Relaxed point defects in HfTiC (C2/m)

Each is one defect in a periodic cell, named by the atoms that it adds and removes. Nearby atoms may have rearranged, and its site needn't be the most stable one. Unless it was free, the lattice is the bulk crystal's, which may come from another functional.

Ta in place of one Hf atom (C18Hf17TaTi18), relaxed in r2SCAN:
54
Lattice="-9.5356 0 -5.5402 3.6307 -4.7598 11.0082 7.2614 0 22.0164" pbc="T T T"
C -5.153 -1.584 -0.024
Hf -4.155 -1.585 1.973
C -5.515 -3.171 2.732
C -0.348 -1.562 2.737
Ti -4.65 -3.168 4.729
Ti 0.488 -1.573 4.741
C -5.873 -4.757 5.501
C -0.759 -3.172 5.49
C -5.896 -1.583 5.469
Ti -1.985 -1.577 6.241
Ta -4.993 -4.757 7.459
Hf 0.226 -3.17 7.486
Hf -4.899 -1.591 7.455
C -1.131 -4.757 8.237
C -1.145 -1.588 8.24
Hf -2.521 -3.19 8.977
Hf 2.652 -1.585 9.019
Ti -0.287 -4.757 10.232
Ti -0.289 -1.591 10.227
C -1.522 -3.17 10.984
Ti -2.75 -4.757 11.748
Ti -2.748 -1.583 11.746
Ti 2.407 -3.164 11.759
Hf -0.525 -3.17 12.981
C -1.89 -4.757 13.733
C 3.282 -3.192 13.745
C -1.884 -1.584 13.74
Hf 1.89 -4.757 14.507
Hf 1.911 -1.6 14.49
Ti -1.029 -4.757 15.725
Ti 4.118 -3.181 15.75
Ti -1.02 -1.587 15.737
C 2.876 -4.757 16.502
C -2.265 -3.171 16.477
C 2.871 -1.583 16.498
Ti 1.646 -3.178 17.25
Hf 3.86 -4.757 18.5
Hf -1.268 -3.164 18.463
Hf 3.856 -1.585 18.494
C 2.485 -3.166 19.248
Hf 1.127 -4.757 20
Hf 6.283 -3.17 20.027
Hf 1.11 -1.564 19.985
Ti 3.341 -3.163 21.235
C 2.117 -4.757 21.998
Ti 6.04 -4.757 22.773
Ti 0.883 -3.172 22.754
Ti 6.038 -1.59 22.767
Hf 3.109 -4.757 23.998
C 6.903 -4.757 24.76
Hf 5.542 -3.155 25.498
Ti 7.737 -4.757 26.756
Ti 5.238 -4.757 28.271
Hf 9.926 -4.757 31.063

Ta in place of one Ti atom (C18Hf18TaTi17), relaxed in r2SCAN:
54
Lattice="-9.5356 0 -5.5402 3.6307 -4.7598 11.0082 7.2614 0 22.0164" pbc="T T T"
Hf -8.548 0 -3.549
Ti -3.919 0 -0.79
C -5.147 -1.588 -0.024
C -0.016 0 -0.001
Ti -6.382 0 0.728
Hf -4.159 -1.586 1.969
C -5.525 0 2.721
Hf -1.744 0 3.496
Ti -4.66 -3.187 4.719
Ti 0.467 -1.598 4.744
Ti -4.665 0 4.714
C -0.763 -3.169 5.493
C -5.896 -1.59 5.467
C -0.759 0 5.493
Ti -1.999 -1.577 6.252
Hf 0.233 -3.163 7.492
Hf -4.914 -1.586 7.463
Hf 0.23 0 7.49
C -1.136 -1.584 8.244
Hf -2.507 -3.169 8.993
Hf 2.651 -1.59 9.015
Hf -2.504 0 8.99
Ti -0.282 -1.584 10.23
C -1.517 -3.172 10.984
C -1.519 0 10.985
Ti -2.752 -1.588 11.739
Ti 2.398 -3.17 11.762
Ti 2.401 0 11.76
Hf -0.528 -3.174 12.977
Hf -0.529 0 12.971
C -1.888 -1.586 13.73
C 3.255 -3.173 13.755
C 3.258 0 13.751
Hf 1.884 -1.586 14.494
Ti -1.029 -1.573 15.728
Ti 4.107 0 15.742
Ti 4.098 -3.161 15.752
C -2.265 -3.17 16.475
C 2.868 -1.59 16.501
Ta 1.595 0 17.248
Ti 1.631 -3.183 17.26
Hf -1.283 -3.174 18.471
Hf 3.864 -1.597 18.5
C 2.501 0 19.247
C 2.495 -3.176 19.252
Hf 6.281 -3.17 20.023
Hf 1.123 -1.591 20.002
Hf 6.277 0 20.016
Ti 3.348 -3.176 21.239
Ti 0.878 -3.172 22.747
Ti 6.029 -1.59 22.77
C 1.743 -3.174 24.739
C 6.885 -1.587 24.763
Hf 5.515 -3.174 25.502

Ta in place of one C atom (C17Hf18TaTi18), relaxed in r2SCAN:
54
Lattice="-9.5356 0 -5.5402 3.6307 -4.7598 11.0082 7.2614 0 22.0164" pbc="T T T"
C -5.175 -1.586 -0.029
Hf -4.177 -1.563 1.927
C -5.456 -3.173 2.815
C -0.435 -1.585 2.755
Ti -4.427 -2.463 4.72
Ti 0.456 -1.58 4.74
C -0.752 -3.167 5.511
Ti -1.998 -1.567 6.265
Hf 0.196 -3.177 7.511
Hf -4.958 -1.596 7.503
Hf -4.915 -4.757 7.604
C -1.201 -4.757 8.24
C -1.172 -1.582 8.254
Hf -2.527 -3.159 9.015
Hf 2.596 -1.591 8.981
Ti -0.296 -4.757 10.231
Ti -0.314 -1.579 10.238
C -1.545 -3.168 10.98
C 3.453 -1.508 11.055
Ti -2.788 -4.757 11.744
Ti 2.422 -3.198 11.774
Ti -2.765 -1.572 11.779
Hf -0.547 -3.191 12.935
C -1.944 -4.757 13.705
C 3.196 -3.171 13.763
C -1.826 -1.581 13.824
Hf 1.827 -4.757 14.532
Hf 1.857 -1.574 14.536
Ti -1.1 -4.757 15.718
Ti 4.087 -3.175 15.748
Ti -0.796 -2.292 15.728
C 2.857 -4.757 16.523
C 2.879 -1.588 16.519
Ti 1.633 -3.187 17.273
Hf 3.842 -4.757 18.528
Hf -1.327 -3.158 18.511
Hf 3.827 -1.578 18.519
C 2.459 -3.173 19.262
Hf 1.095 -4.757 20.018
Hf 6.227 -3.163 19.989
Hf 1.104 -1.596 20.023
Ti 3.317 -3.175 21.246
C 2.082 -4.757 21.992
C 7.083 -3.246 22.063
Ti 5.933 -4.757 22.833
Ti 0.865 -3.183 22.787
Ti 6.052 -1.557 22.782
Hf 3.105 -4.757 23.947
C 6.856 -4.757 24.781
Hf 5.488 -3.182 25.545
Ta 2.681 -4.757 26.798
Ti 7.725 -4.757 26.767
Ti 5.229 -4.758 28.239
Hf 9.808 -4.757 30.931
